Relaxed structures: amorphous Y64Hf36 oxide

A learned potential made each cell by melting and quenching, and DFT then relaxed it at 0 K.

A cell of the glass, with its volume free (Hf14O64Y24), relaxed in r2SCAN+rVV10:
102
Lattice="11.069 0 0 0 11.069 0 0 0 11.069" pbc="T T T"
O 8.284 0.226 0.049
O 8.49 5.67 0.088
Y 4.865 7.901 0.297
Y 10.251 10.243 0.359
O 0.257 1.313 0.532
O 1.912 3.937 0.46
O 0.271 7.703 0.617
O 3.05 1.377 0.663
O 8.725 8.535 0.893
O 8.519 3.141 1.011
O 5.884 1.67 1.081
O 5.964 9.766 1.06
O 10.989 5.215 1.151
Hf 9.694 6.776 1.318
Hf 6.825 4.783 1.402
O 4.789 4.41 1.706
O 6.168 6.67 1.749
O 2.258 6.184 1.967
Y 7.333 0.265 2.139
Y 1.739 8.402 2.147
O 0.436 10.212 2.098
O 3.889 8.382 2.316
Y 1.546 1.117 2.445
Hf 1.343 4.385 2.458
O 10.915 2.96 2.721
O 8.565 5.498 2.71
O 6.852 3.453 3.003
Hf 8.808 3.255 3.054
Y 4.308 6.262 3.11
O 10.062 7.585 3.217
O 2.649 3.098 3.279
Y 7.602 7.746 3.264
Y 4.883 2.49 3.376
O 3.299 0.245 3.52
O 8.821 1.349 3.647
O 8.137 9.802 3.586
Y 4.791 9.707 3.798
O 6.053 0.535 3.928
Y 10.447 9.842 4.068
O 5.714 7.593 4.283
O 1.33 8.776 4.296
O 0.843 4.794 4.414
O 0.662 0.622 4.518
O 4.904 4.652 4.493
Y 10.051 5.965 4.788
O 9.011 3.891 5.016
Y 10.955 2.561 5.093
O 3.086 6.573 5.138
Y 2.937 4.267 5.437
O 8.143 6.938 5.357
Y 7.719 0.403 5.455
O 4.163 2.242 5.568
Y 2.676 0.465 5.664
O 3.684 9.394 5.685
Y 6.178 5.897 5.79
Hf 2.031 8.047 5.953
O 9.491 10.06 6.034
O 1.66 2.514 6.292
O 11.05 7.322 6.35
O 6.684 9.698 6.522
O 9.536 1.64 6.607
O 6.89 2.128 6.86
Y 8.462 8.434 6.975
Hf 8.597 3.39 7.148
O 10.441 4.444 7.052
O 1.333 9.883 7.23
O 4.365 0.279 7.316
O 4.406 4.316 7.394
O 7.276 4.897 7.449
O 1.983 5.576 7.395
O 5.415 7.17 7.366
Hf 4.942 9.38 7.423
Hf 4.968 2.203 7.455
Y 10.503 11.033 7.794
O 3.175 8.105 7.896
Hf 10.881 6.197 8.042
Hf 3.801 6.1 8.131
Y 1.336 3.505 8.156
O 9.024 6.772 8.492
O 8.985 9.727 8.768
O 0.181 1.923 9.042
O 2.913 2.443 9.144
O 8.734 3.458 9.194
O 0.896 7.346 9.244
Hf 1.917 9.078 9.192
O 5.47 1.802 9.443
Hf 7.533 5.6 9.4
O 5.455 9.568 9.408
O 0.349 4.928 9.626
O 3.006 10.658 9.742
O 0.481 10.405 9.754
O 3.481 5.673 10.048
O 6.495 7.169 9.972
Hf 1.726 1.088 10.177
Y 7.498 9.213 10.255
Y 7.359 2.182 10.423
O 6.301 4.278 10.515
Y 4.778 0.195 10.859
Y 4.054 3.47 10.931
Hf 1.537 6.128 10.928
O 2.708 8.11 10.907
Y 10.467 3.356 10.957

A cell of the glass, with its volume free (Hf14O64Y24), relaxed in r2SCAN+rVV10:
102
Lattice="11.2986 0 0 0 11.2986 0 0 0 11.2986" pbc="T T T"
O 10.432 9.185 0.024
O 9.014 2.821 0.122
O 8.288 0.09 0.18
Y 2.447 5.692 0.219
O 7.582 7.598 0.192
Y 6.854 9.677 0.298
O 2.618 1.379 0.37
O 9.683 5.756 0.444
Hf 4.546 1.633 0.67
O 0.813 4.211 0.753
Y 5.737 6.502 0.896
Hf 0.954 8.511 1.039
O 5.009 11.04 0.976
O 11.284 0.62 1.09
O 6.031 2.893 1.32
O 5.272 8.544 1.272
Hf 9.806 10.609 1.337
O 2.767 9.13 1.648
O 3.993 5.536 1.978
O 1.382 6.651 2.034
Y 9 7.335 1.974
Y 8.038 2.395 2.088
O 8.246 9.441 2.157
Y 1.78 0.936 2.429
O 10.883 9.066 2.514
O 3.891 1.999 2.626
Hf 4.427 9.731 2.679
Y 0.197 4.787 2.791
O 9.028 0.631 2.982
Y 5.011 3.91 3.086
O 7.001 6.745 3.094
O 9.737 3.228 3.208
O 9.872 6.022 3.419
O 0.864 2.587 3.575
O 5.957 10.752 3.732
O 3.137 10.919 3.726
Y 2.939 6.619 3.781
O 0.212 0.028 3.889
O 6.957 3.455 3.919
O 4.548 8.276 4.114
Y 8.016 10.162 4.205
O 1.842 8.367 4.289
Hf 10.308 1.586 4.395
Hf 0.252 9.422 4.485
Y 4.645 0.972 4.604
Y 8.687 4.672 4.589
O 1.45 5.189 4.707
O 4.919 5.595 4.826
Hf 6.166 7.189 4.916
O 4.093 3.104 4.994
O 9.893 8.583 5.129
Y 1.995 3.178 5.281
O 8.999 0.259 5.587
O 7.456 8.635 5.713
O 9.158 2.837 5.841
O 7.554 5.988 5.956
Y 3.222 9.108 5.976
O 0.41 1.662 6.147
O 6.058 1.668 6.169
Y 5.678 4.044 6.323
O 10.262 5.429 6.272
O 1.145 9.906 6.278
O 2.69 6.935 6.354
O 3.513 0.128 6.489
Hf 9.26 7.265 6.51
Hf 7.971 1.411 6.843
Hf 1.036 5.984 6.824
O 5.121 8.155 6.812
O 1.232 3.928 7.146
Hf 1.438 0.324 7.197
O 11.144 7.477 7.503
Y 10.408 3.406 7.621
O 4.114 3.215 7.833
Y 6.746 9.178 7.843
Y 4.832 1.108 8.048
O 6.992 0.093 8.116
O 5.47 5.421 8.103
O 6.881 3.023 8.236
Y 3.897 6.933 8.319
O 8.4 7.773 8.264
O 9.255 1.706 8.378
O 2.832 8.911 8.546
O 0.277 10.981 8.632
O 2.48 1.376 8.68
O 2.086 5.598 8.691
Hf 2.348 3.508 8.886
Y 0.665 8.844 9.131
O 9.755 4.785 9.175
Hf 5.523 3.996 9.487
O 0.465 2.966 9.61
O 5.675 9.444 9.727
Y 7.83 1.602 9.955
Y 8.359 6.298 9.959
O 5.485 1.837 10.109
Y 0.959 0.761 10.428
O 3.635 3.962 10.418
O 4.144 6.938 10.613
O 6.666 5.078 10.671
O 1.267 7.374 10.73
Y 3.705 9.144 10.75
Hf 10.458 4.075 10.925
O 1.635 9.989 10.862

A cell of the glass, with its volume free (Hf14O64Y24), relaxed in r2SCAN+rVV10:
102
Lattice="11.0209 0 0 0 11.0209 0 0 0 11.0209" pbc="T T T"
O 9.7 7.738 0.03
O 6.585 8.395 0.027
O 4.873 1.43 0.082
O 9.868 5.084 0.395
O 0.065 2.13 0.62
O 1.086 8.547 0.597
Hf 10.193 9.672 0.753
O 6.436 3.639 0.944
Y 0.746 4.144 1.134
O 8.927 0.205 1.188
Y 7.013 1.46 1.229
O 3.266 10.464 1.193
Y 4.221 3.502 1.324
O 7.455 5.931 1.253
Y 5.461 6.921 1.44
Hf 9.389 6.543 1.744
O 3.145 7.475 1.811
O 5.942 10.646 1.976
O 2.806 1.89 2.137
Hf 2.016 9.252 2.269
O 0.292 10.31 2.413
O 2.609 4.591 2.479
O 9.216 8.505 2.472
O 0.203 6.115 2.573
Y 10.227 1.421 2.703
Hf 7.209 4.318 2.746
O 8.222 2.555 2.794
Hf 4.205 0.633 2.867
O 5.561 2.149 2.937
O 5.323 5.177 2.934
O 0.06 3.434 3.164
O 8.637 5.594 3.421
Hf 2.076 6.286 3.408
O 5.814 7.939 3.367
Y 7.341 9.494 3.361
O 3.156 10.117 3.801
O 1.409 8.185 3.895
O 8.869 0.176 4.212
Y 1.992 3.016 4.153
Y 10.36 8.942 4.419
O 0.444 1.113 4.546
O 3.548 1.461 4.633
Y 6.959 1.633 4.749
Y 10.238 4.939 4.676
O 6.842 3.963 4.783
O 5.954 10.579 4.797
O 3.622 6.677 4.863
Y 4.426 8.735 4.925
O 1.393 5.206 5.021
Hf 5.232 5.357 4.974
O 3.974 3.978 5.375
O 8.183 8.699 5.418
O 10.388 7.124 5.52
Y 2.008 11.009 5.596
O 9.595 2.879 5.824
Hf 9.87 0.812 5.979
O 10.944 10.098 6.26
O 1.832 2.384 6.418
O 6.596 5.997 6.464
Hf 3.884 2.311 6.557
O 2.467 8.986 6.588
O 8.018 0.75 6.695
O 5.935 2.276 6.746
Y 1.971 6.731 6.75
Hf 8.708 7.205 6.735
O 3.838 0.271 6.885
O 9.4 5.258 6.878
Y 6.718 10.079 6.927
Y 7.617 3.966 6.988
O 5.032 8.517 6.986
Y 0.048 3.272 7.47
O 3.702 5.94 7.86
O 10.643 1.107 7.958
O 7.309 8.285 7.991
O 1.217 5 8.139
Hf 3.68 9.685 8.116
O 9.893 7.885 8.222
Y 5.665 6.627 8.442
O 3.773 3 8.478
Y 0.259 9.752 8.539
O 6.399 4.218 8.791
O 5.545 10.689 8.847
O 1.49 7.8 8.885
Y 5.721 1.995 9.099
O 9.685 3.619 9.135
O 2.372 10.74 9.169
Hf 2.927 4.652 9.311
O 8.092 6.258 9.303
Y 10.538 6.015 9.38
Hf 8.17 8.27 9.786
O 4.071 8.454 9.836
O 9.121 10.033 9.763
Y 9.706 1.355 10.007
O 7.628 1.988 10.194
Y 7.892 4.365 10.423
O 1.469 5.715 10.606
O 4.173 5.766 10.636
Hf 2.453 7.453 10.64
O 0.281 10.828 10.576
O 2.531 3.295 10.823
Y 2.096 1.066 11.007
Y 5.11 10.12 10.951
